Relaxed crystal structures

Sc2GeO5 (Pnma), relaxed in HSE06:
{"group": "Pnma", "cell": {"a": 6.982, "b": 3.385, "c": 14.538}, "sites": [["Sc", "4c", 0.0883, 0.25, 0.0898], ["Sc", "4c", 0.1476, 0.25, 0.7389], ["Ge", "4c", 0.1206, 0.25, 0.4252], ["O", "4c", 0.2871, 0.25, 0.3291], ["O", "4c", 0.3485, 0.25, 0.5019], ["O", "4c", 0.3995, 0.25, 0.1515], ["O", "4c", 0.4206, 0.25, 0.9575], ["O", "4c", 0.4101, 0.25, 0.6809]]}

GaAlGeO5 (Pnma), relaxed in HSE06:
{"group": "Pnma", "cell": {"a": 7.849, "b": 2.931, "c": 14.305}, "sites": [["Al", "4c", 0.1283, 0.25, 0.0549], ["Ga", "4c", 0.753, 0.25, 0.1506], ["Ge", "4c", 0.3757, 0.75, 0.1497], ["O", "4c", 0.8868, 0.25, 0.0428], ["O", "4c", 0.139, 0.75, 0.1334], ["O", "4c", 0.3681, 0.25, 0.0666], ["O", "4c", 0.3737, 0.25, 0.239], ["O", "4c", 0.6167, 0.75, 0.1492]]}

ScInTiO5 (Pnma), relaxed in HSE06:
{"group": "Pnma", "cell": {"a": 7.264, "b": 3.443, "c": 14.778}, "sites": [["In", "4c", 0.1029, 0.25, 0.0842], ["Sc", "4c", 0.1725, 0.25, 0.7409], ["Ti", "4c", 0.1088, 0.25, 0.4195], ["O", "4c", 0.2437, 0.25, 0.317], ["O", "4c", 0.3466, 0.25, 0.4946], ["O", "4c", 0.3754, 0.25, 0.1519], ["O", "4c", 0.4251, 0.25, 0.9549], ["O", "4c", 0.437, 0.25, 0.6792]]}

ScInSiO5 (Pnma), relaxed in HSE06:
{"group": "Pnma", "cell": {"a": 7.137, "b": 3.228, "c": 14.74}, "sites": [["In", "4c", 0.1341, 0.25, 0.0786], ["Sc", "4c", 0.1408, 0.25, 0.7422], ["Si", "4c", 0.1322, 0.25, 0.4111], ["O", "4c", 0.2592, 0.25, 0.3163], ["O", "4c", 0.339, 0.25, 0.4841], ["O", "4c", 0.4141, 0.25, 0.1487], ["O", "4c", 0.4042, 0.25, 0.9433], ["O", "4c", 0.407, 0.25, 0.6739]]}

ScInHfO5 (Pnma), relaxed in HSE06:
{"group": "Pnma", "cell": {"a": 7.417, "b": 3.546, "c": 15.189}, "sites": [["In", "4c", 0.1007, 0.25, 0.0858], ["Sc", "4c", 0.1727, 0.25, 0.7419], ["Hf", "4c", 0.1114, 0.25, 0.4213], ["O", "4c", 0.2599, 0.25, 0.3139], ["O", "4c", 0.3586, 0.25, 0.4995], ["O", "4c", 0.3749, 0.25, 0.1528], ["O", "4c", 0.4023, 0.25, 0.9708], ["O", "4c", 0.4315, 0.25, 0.6819]]}

YInTiO5 (Pnma), relaxed in HSE06:
{"group": "Pnma", "cell": {"a": 10.143, "b": 3.614, "c": 11.209}, "sites": [["Y", "4c", 0.1284, 0.25, 0.2155], ["In", "4c", 0.1273, 0.25, 0.5525], ["Ti", "4c", 0.1657, 0.25, 0.8768], ["O", "4c", 0.5038, 0.25, 0.1047], ["O", "4c", 0.2407, 0.25, 0.0341], ["O", "4c", 0.2372, 0.25, 0.7195], ["O", "4c", 0.4929, 0.25, 0.6447], ["O", "4c", 0.2779, 0.25, 0.3736]]}
